Crystal record: CaGa2Bi2 (P63/mmc)

This crystal was built from CaIn2Bi2 (P63/mmc; itself a constructed crystal) by replacing In by Ga.

How was it computed?
Our DFT code relaxed the cell in r2SCAN, with our DFT code's soft PAW datasets, plane waves to 500 eV, Gaussian smearing of 0.1 eV. A copy was also relaxed with the hybrid HSE06 (our DFT code) and PBEsol (our DFT code).

Computing times, on virtual CPUs of a shared AMD EPYC server
Method | k-points | One run
r2SCAN (our DFT code) | 8×8×2 | 44 s on 1 CPU
PBEsol (our DFT code) | 8×8×2 | 24 s on 1 CPU
r2SCAN+rVV10 (VASP) | 8×8×2 | not given
HSE06 (our DFT code) | 8×8×2 | 38 s on 8 CPUs
One run is the wall time to compute the 10-atom cell from scratch, at fixed geometry with those k-points, plus any analysis of its bands, orbitals and charges, which differs between methods.

HSE06 tends to make a metal's bands too wide and its moments too large, so a GGA is often nearer to measurement. The density of states is a broadened average over interpolated bands, and can be 20% or more from the value at the Fermi level itself.

Where are the atoms?
The crystal is hexagonal (P63/mmc). Its primitive cell in JSON:
{"lattice_angstrom": [[4.4123, 0.0, 0.0], [-2.2062, 3.8212, 0.0], [0.0, 0.0, 17.8115]], "species": ["Ca", "Ca", "Ga", "Ga", "Ga", "Ga", "Bi", "Bi", "Bi", "Bi"], "fractional": [[0.0, 0.0, 0.0], [0.0, 0.0, 0.5], [0.3333, 0.6667, 0.1807], [0.6667, 0.3333, 0.8193], [0.6667, 0.3333, 0.6807], [0.3333, 0.6667, 0.3193], [0.3333, 0.6667, 0.617], [0.6667, 0.3333, 0.383], [0.6667, 0.3333, 0.117], [0.3333, 0.6667, 0.883]]}

What does the calculation predict?
Formation energy (eV/atom): r2SCAN gives −0.373, HSE06 gives −0.361, PBEsol gives −0.285
Volume per atom (Å³): r2SCAN gives 30.03, HSE06 gives 30.20, PBEsol gives 29.47
Bulk modulus (GPa): r2SCAN gives 42, HSE06 gives 41, PBEsol gives 41
Density of states at E_F (states/eV per atom): r2SCAN gives 0.04, HSE06 gives 0.03, PBEsol gives 0.08

It has no band gap in r2SCAN. It has none in HSE06 either.

What is known of its stability?
At 0 K, PBEsol finds no imaginary vibration at the zone centre.